Relaxed structures: Pnma SnS(100) on P42/mnm SnO2(110)

5 cells of SnS(100) on 4 of SnO2(110), with [012] along [1-12]; the film is strained by +3.1% and −4.7% in the plane and +1.0% along its normal. The learned potential PET-MAD placed the film on the substrate, for up to three pairs of terminations. DFT then relaxed up to 6 Å on each side of the interface, with the rest of the substrate held and the rest of the film rigid, and the same atoms of each slab alone.

The interface (96 O, 40 S and 88 Sn atoms), relaxed in r2SCAN+rVV10:
224
Lattice="6.4097 6.7203 0 -6.4097 6.7203 0 0 0 56" pbc="T T F"
O -0.001 0 7.304
O -3.206 6.721 7.304
O -0.001 6.721 7.304
O 3.204 6.721 7.304
O -1.602 2.111 8.477
O 1.602 2.111 8.477
O -1.603 4.6 8.474
O 1.602 4.6 8.474
Sn -4.808 6.716 8.469
Sn -1.603 6.716 8.469
Sn 1.602 6.716 8.469
Sn 4.807 6.716 8.469
O -1.602 8.831 8.477
O 1.602 8.831 8.477
O -1.603 11.32 8.474
O 1.602 11.32 8.474
Sn -0.001 3.356 8.739
Sn -3.206 10.076 8.739
Sn -0.001 10.076 8.739
Sn 3.204 10.076 8.739
O -3.203 6.716 9.917
O 0.001 6.716 9.917
O 3.206 6.716 9.917
O 0.001 13.437 9.917
O -0.001 3.359 10.732
O 3.204 3.359 10.732
O 0 10.08 10.732
O 3.204 10.08 10.732
O -4.807 5.403 12.011
O -1.602 5.403 12.011
O 1.602 5.403 12.011
O 4.807 5.403 12.011
Sn -3.205 6.718 11.963
Sn 0 6.718 11.963
Sn 3.205 6.718 11.963
O -4.807 8.033 12.01
O -1.602 8.033 12.01
O 1.602 8.033 12.01
O 4.807 8.033 12.01
Sn 0 13.438 11.963
Sn -1.603 3.358 12.053
Sn 1.602 3.358 12.053
Sn -1.603 10.078 12.053
Sn 1.602 10.078 12.053
O -3.205 3.36 13.309
O 0 3.36 13.309
O 3.205 3.36 13.309
O 0 10.08 13.309
O 0 0 14.057
O -3.205 6.72 14.057
O 0 6.72 14.057
O 3.205 6.72 14.057
O -1.602 2.054 15.363
O 1.602 2.054 15.363
Sn -3.205 3.36 15.363
Sn 0 3.36 15.363
Sn 3.205 3.36 15.363
O -1.602 4.666 15.363
O 1.602 4.666 15.363
Sn -4.807 6.72 15.363
Sn -1.602 6.72 15.363
Sn 1.602 6.72 15.363
Sn 4.807 6.72 15.363
O -1.602 8.774 15.363
O 1.602 8.774 15.363
Sn 0 10.08 15.363
O -1.602 11.386 15.363
O 1.602 11.386 15.363
O 0 0 16.669
O -3.205 6.72 16.669
O 0 6.72 16.669
O 3.205 6.72 16.669
O -3.205 3.36 17.417
O 0 3.36 17.417
O 3.205 3.36 17.417
O 0 10.08 17.417
Sn 0 0 18.723
Sn -1.602 3.36 18.723
Sn 1.602 3.36 18.723
O -4.807 5.414 18.723
O -1.602 5.414 18.723
O 1.602 5.414 18.723
O 4.807 5.414 18.723
Sn -3.205 6.72 18.723
Sn 0 6.72 18.723
Sn 3.205 6.72 18.723
O -4.807 8.026 18.723
O -1.602 8.026 18.723
O 1.602 8.026 18.723
O 4.807 8.026 18.723
Sn -1.602 10.08 18.723
Sn 1.602 10.08 18.723
O -3.205 3.36 20.029
O 0 3.36 20.029
O 3.205 3.36 20.029
O 0 10.08 20.029
O 0 0 20.777
O -3.205 6.72 20.777
O 0 6.72 20.777
O 3.205 6.72 20.777
O -1.599 2.053 22.065
O 1.602 2.058 22.099
Sn -3.198 3.364 22.061
Sn -0.003 3.362 22.1
Sn 3.203 3.36 22.108
O -1.598 4.678 22.086
O 1.604 4.671 22.128
Sn -4.797 6.725 22.057
Sn -1.61 6.725 22.068
Sn 1.613 6.725 22.08
Sn 4.793 6.727 22.06
O -1.607 8.776 22.089
O 1.602 8.776 22.089
Sn -0.004 10.083 22.068
O -1.609 11.393 22.11
O 1.601 11.394 22.098
O -0.004 0.033 23.348
O -0.005 6.73 23.372
O 3.219 6.736 23.437
O -3.213 6.756 23.427
O -3.171 3.359 24.087
O -0.009 10.066 24.12
O -0.025 3.325 24.175
O -3.207 10.027 24.198
Sn 6.398 6.714 25.325
Sn 0.007 6.719 25.371
Sn 1.631 10.084 25.363
Sn -1.646 3.372 25.512
Sn 1.578 3.363 25.514
O -4.851 5.444 25.487
O 1.609 5.41 25.493
O 4.833 5.418 25.532
Sn 3.207 6.709 25.522
Sn -3.221 6.752 25.494
O 1.599 7.993 25.533
Sn -1.567 10.071 25.493
O -1.602 5.447 25.557
O -1.561 8.024 25.609
O 4.828 8.001 25.625
O -4.894 8.038 25.688
O 3.127 10.04 26.702
O 0.094 10.086 26.737
O 3.264 3.435 26.838
O -0.051 3.53 26.81
S 3.133 6.496 28.203
Sn -0.018 5.142 28.346
Sn 1.132 9.683 28.574
Sn -1.111 1.28 28.755
Sn 3.603 4.056 28.827
Sn -3.613 6.741 28.771
S 0.335 12.388 29.088
S -1.328 8.726 29.183
S 1.361 3.103 29.319
S -2.37 4.519 29.265
S 0.235 6.047 31.245
S -1.199 1.748 31.378
S 3.957 4.645 31.354
S -3.683 7.21 31.387
S 1.477 9.919 31.626
Sn -1.165 8.215 31.749
Sn 0.163 12.163 31.746
Sn -2.483 4.095 31.823
Sn 1.284 2.688 31.875
Sn 2.503 6.731 32.12
Sn -0.277 4.412 34.476
Sn -4.123 5.756 34.476
Sn 4.851 7.1 34.476
Sn 1.005 8.444 34.476
Sn -2.841 9.788 34.476
S 0.912 1.31 34.821
S 2.193 5.342 34.821
S -1.652 6.686 34.821
S 3.475 9.374 34.821
S -0.37 10.718 34.821
S -0.37 3.996 37.061
S -4.216 5.34 37.061
S 4.757 6.684 37.061
S 0.912 8.028 37.061
S -2.934 9.373 37.061
Sn 1 1.721 37.41
Sn -2.845 3.066 37.41
Sn 2.282 5.754 37.41
Sn -1.563 7.098 37.41
Sn -0.281 11.13 37.41
Sn -1.2 1.483 40.11
Sn 3.927 4.171 40.11
Sn 0.082 5.515 40.11
Sn -3.764 6.859 40.11
Sn 1.364 9.547 40.11
S 1.456 3.244 40.464
S -2.39 4.588 40.464
S 2.738 7.276 40.464
S -1.108 8.62 40.464
S 0.174 12.652 40.464
S -1.109 1.903 42.695
S 4.019 4.591 42.695
S 0.173 5.935 42.695
S -3.673 7.279 42.695
S 1.455 9.967 42.695
Sn 1.363 2.83 43.05
Sn -2.483 4.174 43.05
Sn 2.645 6.862 43.05
Sn -1.201 8.206 43.05
Sn 0.081 12.238 43.05
Sn -0.294 4.309 45.808
Sn -4.14 5.653 45.808
Sn 4.834 6.997 45.808
Sn 0.988 8.341 45.808
Sn -2.858 9.685 45.808
S 0.909 1.231 46.141
S 2.191 5.263 46.141
S -1.655 6.607 46.141
S 3.473 9.295 46.141
S -0.373 10.639 46.141
S -0.368 3.908 48.361
S -4.214 5.252 48.361
S 4.76 6.596 48.361
S 0.914 7.94 48.361
S -2.932 9.284 48.361
Sn 0.97 1.588 48.704
Sn 2.252 5.62 48.704
Sn -1.594 6.964 48.704
Sn 3.534 9.652 48.704
Sn -0.312 10.996 48.704

The strained slab of Pnma SnS(100) alone (40 S and 40 Sn atoms), relaxed in r2SCAN+rVV10:
80
Lattice="6.4097 6.7203 0 -6.4097 6.7203 0 0 0 33.6" pbc="T T F"
Sn -1.175 1.599 6.874
Sn 3.952 4.288 6.874
Sn 0.106 5.633 6.873
Sn -3.74 6.975 6.875
Sn 1.388 9.665 6.873
S 1.446 3.333 7.23
S -2.4 4.676 7.231
S 2.728 7.365 7.23
S -1.118 8.709 7.231
S 0.164 12.74 7.23
S -1.117 1.981 9.432
S 4.01 4.669 9.431
S 0.164 6.014 9.431
S -3.681 7.357 9.432
S 1.447 10.045 9.431
Sn 1.37 2.931 9.792
Sn -2.476 4.275 9.794
Sn 2.652 6.964 9.793
Sn -1.194 8.307 9.793
Sn 0.088 12.339 9.793
Sn -0.286 4.422 12.515
Sn -4.132 5.766 12.515
Sn 4.842 7.11 12.515
Sn 0.996 8.454 12.515
Sn -2.85 9.798 12.515
S 0.903 1.319 12.861
S 2.185 5.351 12.861
S -1.661 6.696 12.861
S 3.467 9.384 12.861
S -0.379 10.728 12.861
S -0.379 4.006 15.101
S -4.225 5.35 15.101
S 4.748 6.694 15.101
S 0.903 8.038 15.101
S -2.943 9.382 15.101
Sn 0.992 1.731 15.45
Sn -2.854 3.075 15.45
Sn 2.273 5.763 15.45
Sn -1.572 7.107 15.45
Sn -0.29 11.139 15.45
Sn -1.209 1.492 18.15
Sn 3.919 4.18 18.15
Sn 0.073 5.524 18.15
Sn -3.773 6.868 18.15
Sn 1.355 9.556 18.15
S 1.447 3.253 18.504
S -2.398 4.598 18.504
S 2.729 7.286 18.504
S -1.117 8.63 18.504
S 0.165 12.662 18.504
S -1.118 1.913 20.735
S 4.01 4.601 20.735
S 0.164 5.945 20.735
S -3.682 7.289 20.735
S 1.446 9.977 20.735
Sn 1.354 2.839 21.089
Sn -2.491 4.183 21.089
Sn 2.636 6.871 21.089
Sn -1.209 8.215 21.089
Sn 0.072 12.248 21.089
Sn -0.303 4.318 23.848
Sn -4.149 5.662 23.848
Sn 4.825 7.006 23.848
Sn 0.979 8.351 23.848
Sn -2.867 9.695 23.848
S 0.9 1.24 24.181
S 2.182 5.272 24.181
S -1.664 6.616 24.181
S 3.464 9.304 24.181
S -0.382 10.649 24.181
S -0.377 3.918 26.4
S -4.223 5.262 26.4
S 4.751 6.606 26.4
S 0.905 7.95 26.4
S -2.941 9.294 26.4
Sn 0.961 1.597 26.744
Sn 2.243 5.629 26.744
Sn -1.603 6.973 26.744
Sn 3.525 9.661 26.744
Sn -0.321 11.005 26.744
